Relaxed structures: amorphous SiO2/HfO2 with an oxide layer of 75% C and 25% Ge

Each slab has the added oxide between SiO2 below and HfO2 above. Learned potentials melted, quenched and relaxed it. DFT then relaxed only its middle, for up to 12 steps.

A slab (C6Ge2Hf24O112Si24), relaxed in r2SCAN:
168
Lattice="10.5 0 0 0 10.5 0 0 0 30" pbc="T T F"
O 7.008 1.477 5.293
O 7.602 4.289 5.326
O 7.91 9.407 5.379
O 3.692 1.853 5.494
O 3.615 4.779 5.594
O 8.846 6.849 5.552
O 2.352 7.379 5.669
O 5.194 10.15 5.697
O 0.074 8.82 5.902
Si 6.789 10.482 5.938
O 2.514 9.981 5.995
Si 7.038 2.917 6.063
Si 9.007 8.393 6.104
Si 3.836 0.393 6.247
Si 3.943 3.288 6.248
Si 7.943 5.652 6.199
Si 2.973 6.073 6.416
Si 1.629 8.667 6.39
O 6.534 6.389 6.511
O 5.534 3.272 6.604
O 8.116 2.613 7.229
O 1.665 5.462 7.168
O 4.109 6.675 7.422
O 2.869 3.189 7.478
O 8.678 5.124 7.563
O 6.96 10.434 7.558
O 8.649 8.45 7.703
O 0.127 3.354 7.781
Si 5.672 6.67 7.842
O 3.984 0.674 7.853
Si 1.584 4.051 7.946
O 1.655 8.47 8.016
Si 9.042 3.619 8.077
O 10.466 0.147 8.376
O 6.181 8.06 8.538
Si 7.398 9.168 8.479
O 5.913 5.393 8.81
Si 0.905 9.583 8.986
Si 3.613 0.398 9.47
O 1.806 4.058 9.55
O 8.628 3.837 9.664
O 2.213 10.215 9.777
O 7.935 9.262 10
O 0.24 8.549 10.088
O 3.447 1.884 10.268
Si 5.347 5.439 10.328
O 4.693 9.81 10.267
Si 2.935 3.423 10.504
O 4.244 4.322 10.463
O 8.274 6.51 10.489
O 4.721 6.932 10.635
Si 8.127 4.893 10.783
Si 7.989 8.04 11.072
O 6.561 4.859 11.249
Si 4.992 8.468 11.203
O 0.728 6.292 11.426
Si 0.277 7.886 11.501
O 6.528 8.276 11.787
O 2.279 3.926 11.96
O 8.901 4.276 12.114
O 9.254 8.131 12.13
O 6.389 1.855 12.386
Si 1.63 5.351 12.412
O 1.374 8.581 12.481
O 4.035 8.596 12.549
C 5.955 2.687 13.068
O 2.699 6.368 13.129
O 0.83 1.384 13.221
Si 2.69 8.006 13.204
Si 9.506 4.611 13.533
C 1.903 1.449 13.647
O 0.57 4.898 13.56
O 5.523 3.505 13.784
O 2.974 1.509 14.112
O 8.598 5.843 14.098
O 5.612 10.001 14.438
O 9.358 3.361 14.691
O 10.489 7.977 14.819
O 2.533 8.504 14.795
Ge 9.037 7.125 15.126
O 3.535 4.579 15.521
C 5.253 9.868 15.517
O 8.835 0.023 15.729
C 8.035 0.861 15.758
O 7.189 1.657 15.792
C 10.014 3.46 15.836
O 7.556 7.855 15.815
Si 1.289 8.206 15.812
C 4.063 3.696 16.021
O 0.265 4.461 16.015
O 4.61 2.795 16.562
O 4.89 9.748 16.627
O 9.861 2.571 16.715
O 1.626 6.885 16.694
O 9.31 6.398 16.778
O 0.828 9.304 16.93
Ge 7.803 7.206 17.454
Hf 0.538 5.624 17.72
O 7.054 5.683 18.135
O 1.573 3.972 18.294
O 6.42 8.085 18.424
O 8.93 8.258 18.483
O 1.076 1.04 18.59
O 6.285 0.961 18.597
O 9.06 0.999 18.622
Hf 10.352 9.883 18.55
O 3.798 0.934 18.662
O 9.511 4.544 18.738
O 4.288 4.56 18.674
O 3.929 7.987 18.735
Hf 5.031 2.604 18.824
Hf 10.404 2.684 18.895
Hf 5.209 6.364 19.04
Hf 5.099 9.792 18.966
O 1.456 6.266 19.555
O 6.654 3.109 19.854
O 1.284 9.463 19.937
Hf 2.566 4.433 20.023
Hf 2.392 0.952 20.109
Hf 7.727 1.065 20.089
Hf 7.986 4.749 20.051
Hf 2.511 7.896 20.162
Hf 7.806 8.115 20.233
O 1.336 2.77 20.446
O 6.517 9.759 20.401
O 3.876 2.713 20.505
O 6.499 6.349 20.511
O 9.065 2.756 20.564
O 3.798 6.216 20.625
O 9.043 6.409 20.635
O 3.788 9.774 20.599
O 9.083 9.804 20.571
O 7.925 1.027 22.25
O 2.676 4.538 22.243
O 7.925 4.527 22.244
O 2.675 8.046 22.247
O 7.925 8.03 22.248
O 2.675 1.044 22.25
O 5.204 1.035 22.443
O 10.454 1.037 22.446
O 5.204 4.535 22.439
O 10.454 4.535 22.445
O 5.204 8.038 22.441
O 10.452 8.039 22.447
Hf 4.089 2.785 22.729
Hf 9.34 2.784 22.731
Hf 4.092 6.287 22.725
Hf 9.342 6.284 22.73
Hf 4.088 9.787 22.732
Hf 9.338 9.787 22.734
Hf 1.425 1.04 23.837
Hf 6.674 1.03 23.834
Hf 1.43 4.537 23.832
Hf 6.677 4.53 23.829
Hf 1.427 8.04 23.834
Hf 6.675 8.03 23.832
O 2.723 2.793 24.205
O 7.969 2.778 24.202
O 2.725 6.29 24.198
O 7.974 6.274 24.203
O 2.72 9.791 24.207
O 7.969 9.775 24.208
O 0.279 2.789 24.262
O 5.528 2.783 24.256
O 0.285 6.289 24.256
O 5.532 6.283 24.253
O 0.278 9.792 24.263
O 5.527 9.783 24.26

A slab (C6Ge2Hf24O112Si24), relaxed in r2SCAN:
168
Lattice="10.5 0 0 0 10.5 0 0 0 30" pbc="T T F"
O 9.705 2.914 5.241
O 0.666 5.363 5.159
O 2.442 7.147 5.528
O 4.953 0.424 5.599
O 10.183 0.298 5.668
O 7.594 1.298 5.679
O 0.193 8.203 5.765
O 2.316 9.972 5.766
Si 9.18 1.547 6.017
Si 10.303 4.247 5.974
O 4.221 5.457 6.007
Si 0.956 6.766 5.982
O 5.508 2.968 6.135
O 4.506 8.368 6.227
Si 0.749 9.684 6.231
Si 6.073 1.426 6.281
O 6.653 5.391 6.272
Si 3.874 9.891 6.302
O 9.153 5.271 6.433
Si 3.725 6.947 6.464
Si 5.353 4.503 6.652
O 0.578 3.699 7.296
Si 7.882 5.614 7.278
O 9.308 1.839 7.616
O 0.909 6.389 7.581
O 6.154 0.969 7.847
O 7.91 7.113 7.928
O 0.769 9.697 7.864
O 3.804 10.355 7.866
O 3.369 6.848 8.061
O 5.13 4.514 8.273
Si 10.492 2.656 8.391
O 7.689 4.542 8.499
Si 4.909 0.551 8.816
O 1.204 1.643 8.769
Si 2.011 6.292 8.767
Si 0.983 0.085 9.193
Si 6.316 4.752 9.357
O 4.385 1.929 9.493
O 2.252 4.831 9.491
Si 7.747 7.182 9.541
O 9.879 3.35 9.712
O 6.42 6.282 9.918
O 1.522 7.244 9.987
O 10.149 0.069 10.131
O 2.195 10.076 10.143
O 5.295 10.084 10.055
O 9.072 6.474 10.166
O 7.664 8.633 10.238
O 6.138 3.713 10.553
Si 4.943 2.655 10.834
Si 2.418 4.397 11.074
Si 10.013 3.406 11.33
O 3.678 3.463 11.419
O 1.086 3.662 11.614
Si 1.627 7.039 11.596
Si 10.023 0.417 11.721
Si 5.265 10.446 11.653
O 5.621 1.531 11.784
Si 9.226 6.256 11.762
Si 2.288 9.91 11.764
O 9.576 1.967 11.944
O 2.605 5.788 11.897
Si 7.76 8.82 11.864
O 9.13 4.635 11.982
O 0.178 6.745 12.246
O 3.759 10.351 12.233
O 2.197 8.373 12.252
O 8.914 9.878 12.289
O 1.003 0.199 12.377
O 8.126 7.299 12.443
O 6.335 9.438 12.36
O 5.609 6.432 14.152
O 5.061 1.022 14.682
C 6.512 5.923 14.654
O 6.425 2.854 14.858
O 3.578 8.969 14.875
O 7.431 5.402 15.162
C 3.223 7.913 15.229
C 5.619 1.973 15.281
O 2.253 0.944 15.464
O 2.865 6.869 15.565
O 0.215 0.034 15.743
O 0.46 4.618 15.694
C 0.075 5.702 15.847
C 1.376 0.181 16.017
O 10.194 6.79 15.982
O 8.371 1.521 16.363
Hf 3.986 0.35 16.539
C 8.449 0.386 16.585
O 5.349 2.041 16.596
O 8.442 9.752 16.843
Hf 6.924 3.634 16.869
O 2.004 9.931 17.038
O 5.154 9.439 17.074
O 5.528 4.869 17.249
O 8.471 4.499 17.694
O 3.888 0.709 18.54
O 10.193 2.754 18.84
O 6.534 3.003 18.769
O 10.324 0.151 18.877
O 7.025 0.309 18.894
O 10.438 8.152 18.916
O 3.111 3.229 19
Hf 4.869 4.333 19.041
O 3.163 5.639 18.984
O 7.01 8.25 18.95
O 3.403 8.538 19.031
Hf 1.517 9.483 19.043
O 0.326 5.173 19.142
Hf 5.297 9.598 19.069
Ge 9.232 4.208 19.239
Hf 8.653 9.589 19.298
Ge 1.904 4.498 19.716
O 8.644 5.789 20.146
O 5.366 5.862 20.218
O 1.791 0.546 20.375
Hf 10.424 1.601 20.373
Hf 3.495 1.675 20.355
Hf 6.885 1.743 20.367
Hf 0.001 6.873 20.445
Hf 3.464 7.101 20.419
Hf 6.998 6.999 20.461
O 5.193 0.556 20.66
O 8.65 0.566 20.739
O 5.09 3.127 20.836
O 8.628 3.197 20.751
O 1.634 8.322 20.844
O 1.565 3.126 20.889
O 5.221 8.312 20.872
O 8.732 8.289 20.907
O 1.784 5.832 20.98
O 3.421 1.964 22.534
O 6.92 1.968 22.533
O 10.419 1.967 22.539
O 3.421 7.215 22.531
O 6.921 7.218 22.524
O 10.427 7.217 22.52
O 3.424 4.492 22.724
O 6.924 4.495 22.722
O 10.427 4.492 22.723
O 3.426 9.743 22.73
O 6.923 9.745 22.724
O 10.425 9.747 22.717
Hf 1.675 3.376 23.017
Hf 5.174 3.378 23.013
Hf 8.673 3.38 23.018
Hf 1.673 8.629 23.009
Hf 5.175 8.63 23.015
Hf 8.674 8.633 23.003
Hf 3.425 0.715 24.119
Hf 6.924 0.716 24.117
Hf 10.423 0.712 24.119
Hf 3.425 5.963 24.114
Hf 6.925 5.968 24.109
Hf 10.427 5.969 24.107
O 1.674 2.008 24.493
O 5.172 2.009 24.488
O 8.667 2.012 24.495
O 1.677 4.818 24.539
O 5.175 4.816 24.537
O 8.676 4.823 24.537
O 1.669 7.261 24.484
O 5.177 7.258 24.487
O 8.675 7.263 24.474
O 1.67 10.066 24.538
O 5.177 10.066 24.545
O 8.676 10.068 24.535

A slab (C6Ge2Hf24O112Si24), relaxed in r2SCAN:
168
Lattice="10.5 0 0 0 10.5 0 0 0 30" pbc="T T F"
O 6.724 8.22 5.039
O 9.567 7.525 5.06
O 1.742 6.793 5.516
O 4.538 7.1 5.56
Si 8.147 7.855 5.828
Si 0.199 6.823 6.039
Si 5.357 8.448 5.977
O 7.968 3.675 6.209
O 10.166 5.298 6.288
Si 3.17 6.574 6.288
O 4.016 9.436 6.319
O 6.979 1.038 6.501
O 5.403 3.307 6.489
O 3.407 5.007 6.54
O 8.493 9.266 6.61
O 7.877 6.436 6.673
Si 6.842 2.643 6.837
Si 8.683 5.002 6.894
O 6.141 8.973 7.334
Si 7.304 10.127 7.322
O 0.11 7.643 7.441
Si 4.506 4.257 7.456
O 3.148 7.397 7.693
Si 3.329 9.028 7.768
O 1.824 9.548 8.017
O 6.963 2.756 8.447
O 5.345 5.358 8.369
O 3.683 3.305 8.467
O 8.854 4.557 8.468
Si 0.592 8.653 8.604
O 7.638 0.006 8.848
O 9.391 1.949 9.094
O 4.172 9.455 9.084
O 10.077 9.801 9.088
Si 8.342 3.19 9.184
Si 9.029 0.415 9.567
Si 5.259 5.807 9.935
O 0.952 7.716 9.859
Si 3.402 3.499 10.052
O 4.732 7.284 10.119
O 1.798 3.411 10.416
O 4.108 4.865 10.541
Si 4.292 8.74 10.542
O 7.935 3.325 10.715
O 6.663 5.787 10.746
O 8.819 0.352 11.151
O 3.756 2.505 11.343
Si 1.402 7.853 11.392
O 2.856 8.644 11.359
O 5.325 9.416 11.568
O 10.041 4.372 11.783
Si 2.211 2.796 11.913
O 1.353 6.382 12.041
Si 8.643 3.629 12.123
O 0.452 8.866 12.211
Si 7.105 5.995 12.295
O 1.665 1.375 12.449
O 8.416 6.991 12.468
Si 8.442 0.742 12.672
Si 0.657 5.081 12.727
O 6.867 0.518 12.94
O 7.628 4.588 12.916
O 8.846 2.277 12.954
O 1.817 3.964 12.978
Ge 2.622 0.048 13.131
Si 5.662 9.953 13.082
O 5.886 6.477 13.227
O 4.288 0.195 13.611
Si 0.09 9.363 13.729
O 9.343 10.36 13.665
O 3.096 7.657 14
O 10.336 5.507 14.076
Ge 9.14 6.812 14.102
O 6.132 8.83 14.134
O 1.474 9.996 14.34
Si 6.194 7.271 14.648
O 10.175 8.104 14.626
O 3.193 2.411 15.065
O 7.729 6.819 15.108
C 2.707 7.372 15.062
O 6.358 3.526 15.344
O 5.242 6.905 15.847
O 2.292 7.087 16.102
O 5.599 0.521 16.221
C 3.149 2.139 16.209
O 0.331 2.46 16.244
C 6.707 0.795 16.428
C 6.511 4.019 16.377
O 7.814 1.131 16.549
C 10.446 3.354 16.866
O 3.11 1.849 17.327
O 6.671 4.532 17.411
O 10.033 4.272 17.455
Hf 4.541 6.722 17.788
O 3.397 5.197 17.982
O 6.894 9.516 18.314
O 3.852 8.382 18.383
C 7.899 9.549 18.969
O 8.644 8.477 19.284
O 8.523 0.169 19.416
O 5.547 6.184 19.403
O 4.557 0.545 19.536
O 1.289 3.129 19.508
O 1.375 0.372 19.589
O 8.352 3.077 19.551
O 4.919 3.444 19.648
O 1.374 8.365 19.605
O 1.242 5.606 19.687
O 8.434 5.631 19.682
Hf 2.959 4.305 19.779
Hf 3.123 9.696 19.791
Hf 6.728 4.323 19.978
Hf 10.085 4.311 20.031
Hf 10.328 9.54 20.059
Hf 1.397 1.748 21.115
Hf 4.866 1.733 21.057
Hf 8.295 1.651 21.101
Hf 1.484 6.972 21.087
Hf 8.378 7.026 21.136
O 3.383 8.16 21.146
Hf 5.08 7.074 21.215
O 6.71 8.129 21.237
O 3.095 2.841 21.289
O 10.094 2.823 21.398
O 6.671 2.887 21.409
O 3.23 5.606 21.407
O 10.139 8.079 21.406
O 3.069 0.318 21.619
O 10.119 0.323 21.579
O 6.652 0.452 21.589
O 6.65 5.556 21.62
O 10.136 5.566 21.633
O 1.397 1.479 23.248
O 4.908 1.48 23.245
O 8.402 1.486 23.245
O 1.405 6.728 23.24
O 4.9 6.731 23.243
O 8.4 6.733 23.24
O 1.402 4.199 23.436
O 4.901 4.201 23.433
O 8.401 4.206 23.44
O 1.4 9.451 23.438
O 4.901 9.453 23.442
O 8.4 9.456 23.436
Hf 3.15 0.065 23.728
Hf 6.651 0.071 23.73
Hf 10.15 0.071 23.729
Hf 3.151 5.317 23.723
Hf 6.65 5.319 23.723
Hf 10.153 5.317 23.723
Hf 1.401 2.732 24.831
Hf 4.902 2.733 24.827
Hf 8.401 2.733 24.832
Hf 1.4 7.979 24.826
Hf 4.9 7.98 24.829
Hf 8.4 7.983 24.825
O 3.153 1.436 25.198
O 6.655 1.438 25.205
O 10.148 1.437 25.206
O 3.151 6.684 25.198
O 6.65 6.688 25.197
O 10.153 6.687 25.194
O 3.152 3.878 25.253
O 6.649 3.881 25.252
O 10.152 3.88 25.255
O 3.147 9.127 25.256
O 6.651 9.129 25.255
O 10.149 9.128 25.253

A slab (C6Ge2Hf24O112Si24), relaxed in r2SCAN:
168
Lattice="10.5 0 0 0 10.5 0 0 0 30" pbc="T T F"
O 8.241 4.316 5.161
O 5.349 4.508 5.293
O 0.232 5.026 5.28
O 10.277 2.437 5.683
O 2.716 5.594 5.694
O 0.695 7.567 5.751
Si 9.689 3.949 5.867
O 0.072 10.287 5.929
Si 6.854 4.629 5.976
O 8.18 1.117 6.123
Si 1.188 6.043 6.098
O 2.595 9.152 6.11
Si 3.985 4.705 6.219
O 5.634 1.477 6.343
Si 0.996 9.025 6.417
Si 9.772 1.103 6.481
O 3.477 3.138 6.458
O 6.851 6.189 6.486
O 5.046 8.304 6.922
Si 7.044 1.832 7.038
O 6.988 3.467 7.127
Si 4.295 1.884 7.155
Si 3.743 9.258 7.259
Si 5.669 6.847 7.425
O 3.729 0.395 7.472
O 9.613 4.097 7.494
O 4.532 5.652 7.47
O 0.929 5.877 7.709
O 0.747 9.041 8.028
O 9.845 1.242 8.132
O 7.288 1.22 8.534
O 4.702 2.615 8.539
Si 10.188 5.199 8.532
O 3.22 8.6 8.652
O 8.946 6.193 8.817
O 6.398 7.083 8.85
Si 8.713 1.265 9.33
Si 1.735 8.801 9.274
O 2.659 4.096 9.642
Si 7.678 6.608 9.727
Si 3.97 3.156 9.838
O 0.184 4.588 9.956
O 1.216 7.497 10.066
O 8.649 2.568 10.315
O 1.785 10.026 10.336
O 8.971 0.054 10.397
O 3.525 1.818 10.64
O 8.152 7.829 10.67
O 4.928 4.001 10.807
Si 1.544 4.354 10.809
O 7.265 5.438 10.766
O 4.955 9.564 11.32
C 4.964 8.416 11.492
Si 1.218 7.171 11.657
O 4.971 7.267 11.666
O 1.605 3.064 11.834
O 1.794 5.664 11.764
Si 8.142 2.632 11.871
Si 9.202 0 12.019
O 6.54 2.381 12.026
Si 1.728 9.924 11.957
Si 2.889 2.065 12.108
O 10.221 7.272 12.24
Si 8.678 7.758 12.203
Si 5.351 3.459 12.278
Si 7.394 5.266 12.386
O 2.103 8.374 12.356
O 0.224 10.209 12.405
O 8.492 4.065 12.54
O 2.568 0.595 12.693
O 8.826 1.414 12.682
O 8.418 9.266 12.723
O 4.041 2.814 12.997
O 6.001 4.734 13.037
O 7.834 6.664 13.046
O 4.734 7.043 15.018
C 3.883 6.283 15.25
O 1.639 9.691 15.24
O 10.114 4.608 15.366
O 3.018 5.545 15.464
O 9.531 7.772 15.485
C 0.688 10.04 15.723
O 6.17 2.735 15.885
C 8.513 8.074 16.105
O 7.591 7.136 16.324
C 10.305 5.123 16.376
O 8.278 9.256 16.56
O 7.852 1.506 16.66
C 6.67 1.953 16.704
Hf 9.47 0.313 17.383
O 0.003 5.644 17.406
Ge 6.179 7.362 17.399
O 5.287 8.834 17.52
O 5.827 1.603 17.628
O 0.193 1.813 17.607
O 5.434 5.811 17.558
O 0.09 9.512 18.364
O 6.687 7.449 19.16
O 8.963 0.816 19.251
O 3.942 0.315 19.423
O 6.468 0.287 19.403
O 3.987 3.748 19.412
O 6.477 3.722 19.393
O 1.242 3.97 19.375
O 9.192 3.975 19.419
Hf 10.434 2.366 19.488
Hf 5.246 5.411 19.546
O 1.261 7.23 19.468
O 4.113 7.275 19.544
O 9.318 7.285 19.498
Hf 5.198 9.108 19.56
Hf 5.297 2.07 19.729
Hf 0.067 5.567 19.837
Ge 0.078 8.611 19.827
O 1.493 1.861 20.714
Hf 7.907 0.398 20.916
Hf 2.622 3.798 20.893
Hf 7.838 3.841 20.928
Hf 2.707 7.267 20.934
Hf 7.845 7.348 20.885
O 1.463 9.203 20.868
Hf 2.713 0.295 20.985
O 6.716 5.637 21.014
O 6.724 9.101 21.087
O 6.705 2.047 21.22
O 9.337 9.132 21.208
O 1.485 5.543 21.296
O 3.985 5.496 21.342
O 3.99 2.07 21.398
O 9.269 2.14 21.374
O 9.237 5.579 21.422
O 3.979 9.062 21.391
O 2.868 0.327 23.043
O 8.118 0.329 23.045
O 2.87 3.833 23.044
O 8.12 3.826 23.044
O 2.869 7.328 23.044
O 8.118 7.33 23.044
O 0.145 0.326 23.24
O 5.399 0.329 23.241
O 0.149 3.828 23.24
O 5.398 3.828 23.242
O 0.147 7.324 23.241
O 5.398 7.33 23.239
Hf 4.286 2.078 23.525
Hf 9.534 2.078 23.526
Hf 4.284 5.579 23.527
Hf 9.534 5.575 23.527
Hf 4.284 9.079 23.526
Hf 9.533 9.075 23.526
Hf 1.62 0.326 24.627
Hf 6.872 0.328 24.631
Hf 1.622 3.827 24.63
Hf 6.871 3.828 24.631
Hf 1.621 7.325 24.63
Hf 6.87 7.328 24.629
O 2.918 2.079 24.995
O 8.169 2.081 25.002
O 2.918 5.581 25.002
O 8.165 5.579 24.999
O 2.919 9.078 25.001
O 8.169 9.078 25.002
O 0.477 2.078 25.053
O 5.726 2.077 25.056
O 0.475 5.576 25.057
O 5.724 5.579 25.054
O 0.477 9.076 25.05
O 5.727 9.08 25.053

A slab (C6Ge2Hf24O112Si24), relaxed in r2SCAN:
168
Lattice="10.5 0 0 0 10.5 0 0 0 30" pbc="T T F"
O 6.974 1.133 5.165
O 4.211 0.313 5.346
O 1.548 0.157 5.39
O 9.504 0.503 5.355
O 8.792 3.213 5.355
Si 8.408 1.641 5.754
O 10.424 8.464 5.883
Si 5.689 0.572 6.016
O 9.564 5.928 6.003
Si 0.152 10.073 6.049
Si 2.854 0.858 6.062
O 3.076 2.492 6.137
Si 8.686 4.574 6.3
O 7.142 5.053 6.282
O 6.045 9.573 6.51
Si 9.586 7.378 6.78
O 4.683 4.481 6.899
O 8.088 7.968 6.88
O 5.433 1.809 7.053
Si 4.251 2.934 7.198
Si 5.97 5.375 7.346
O 8.391 1.663 7.389
O 5.741 6.997 7.425
Si 6.633 8.383 7.423
O 2.651 0.529 7.672
O 0.504 2.255 7.727
O 0.215 10.229 7.684
O 9.149 4.119 7.794
Si 9.465 2.589 8.191
Si 1.196 0.878 8.306
O 10.138 7.206 8.314
O 3.826 2.789 8.738
O 1.984 5.457 8.703
O 6.43 4.784 8.782
O 6.766 9.087 8.865
Si 1.044 6.81 9.149
O 1.889 8.222 9.297
Si 2.511 4.099 9.527
O 9.387 2.33 9.768
O 1.359 0.44 9.854
O 8.862 4.781 10.196
Si 7.271 5.058 10.162
O 1.053 3.65 10.329
Si 1.583 9.418 10.431
Si 6.425 9.391 10.409
O 3.68 4.525 10.557
O 0.567 6.387 10.622
O 6.279 0.5 10.655
Si 9.895 3.581 10.686
O 5.021 8.674 10.768
O 7.044 6.474 10.857
O 0.206 8.937 11.139
O 6.544 3.988 11.281
O 7.501 8.845 11.505
Si 4.742 3.937 11.629
O 2.731 9.478 11.557
O 4.609 2.349 11.754
Si 0.215 7.453 11.812
Si 5.675 1.131 12.037
Si 7.704 7.355 12.105
Si 4.186 9.048 12.119
O 9.193 3.295 12.151
O 9.259 7.034 12.303
Si 7.629 3.345 12.655
O 6.936 1.905 12.764
O 4.598 4.91 12.843
O 4.883 10.409 12.752
O 1.388 7.28 12.861
O 4.233 7.801 13.129
O 7.103 6.931 13.531
O 7.388 4.372 13.825
Ge 4.167 6.234 13.947
O 7.529 10.066 14.101
C 8.246 0.364 14.541
O 0.054 8.925 14.472
Ge 1.557 7.469 14.605
O 4.842 2.241 14.719
Si 6.986 5.752 14.697
O 2.626 5.999 14.661
O 8.95 1.197 14.933
C 3.773 1.974 15.104
O 5.418 5.903 15.088
C 9.931 8.174 15.268
O 2.695 1.719 15.435
O 0.019 6.995 15.469
O 2.506 8.543 15.556
O 8.865 8.486 15.848
O 7.782 5.723 16.064
O 5.216 9.299 16.538
O 3.548 4.299 16.803
O 9.925 3.795 16.91
C 5.869 10.332 16.945
C 2.61 4.91 17.081
O 7.147 10.248 17.089
O 5.254 0.91 17.207
O 1.658 5.539 17.332
Hf 3.383 8.625 17.349
C 9.836 3.051 17.948
Hf 8.521 5.172 17.899
O 4.333 7.009 17.931
Hf 8.33 8.682 17.859
O 9.38 6.94 18.101
O 0.255 2.483 18.592
O 8.666 3.114 18.574
O 3.354 10.16 18.622
O 2.021 8.096 18.778
O 9.767 9.404 18.836
O 3.108 2.741 19.038
O 6.706 8.315 19.026
O 6.157 2.479 19.083
Hf 4.506 1.417 19.173
O 6.976 5.317 19.179
Hf 0.686 6.75 19.499
Hf 5.393 6.679 19.499
O 9.846 5.112 19.693
O 2.002 5.48 20.025
O 4.728 5.053 20.443
Hf 9.932 3.339 20.497
Hf 6.334 3.693 20.528
Hf 2.689 9.345 20.468
Hf 2.963 3.872 20.628
O 4.759 10.456 20.617
O 8.064 0.229 20.659
O 1.182 10.479 20.729
Hf 6.56 9.468 20.784
Hf 9.761 9.715 20.807
O 4.767 7.879 20.984
O 0.962 7.909 21.085
O 4.652 2.603 21.153
O 1.22 2.852 21.179
O 8.132 2.925 21.183
O 8.262 8.179 21.169
O 2.915 3.889 22.776
O 6.426 3.887 22.779
O 9.923 3.889 22.779
O 2.919 9.137 22.771
O 6.427 9.137 22.773
O 9.921 9.137 22.772
O 2.917 1.36 22.971
O 6.423 1.359 22.968
O 9.919 1.361 22.974
O 2.921 6.609 22.972
O 6.419 6.607 22.968
O 9.918 6.608 22.972
Hf 1.169 2.476 23.263
Hf 4.67 2.474 23.255
Hf 8.171 2.478 23.261
Hf 1.169 7.723 23.253
Hf 4.671 7.724 23.256
Hf 8.17 7.725 23.254
Hf 2.918 5.137 24.363
Hf 6.419 5.14 24.362
Hf 9.919 5.138 24.365
Hf 2.918 10.385 24.358
Hf 6.422 10.388 24.358
Hf 9.919 10.385 24.359
O 1.171 3.841 24.739
O 4.666 3.842 24.727
O 8.175 3.843 24.737
O 1.172 9.088 24.728
O 4.671 9.092 24.727
O 8.173 9.091 24.729
O 1.169 1.031 24.789
O 4.67 1.033 24.781
O 8.169 1.035 24.788
O 1.168 6.285 24.786
O 4.671 6.285 24.789
O 8.166 6.286 24.786
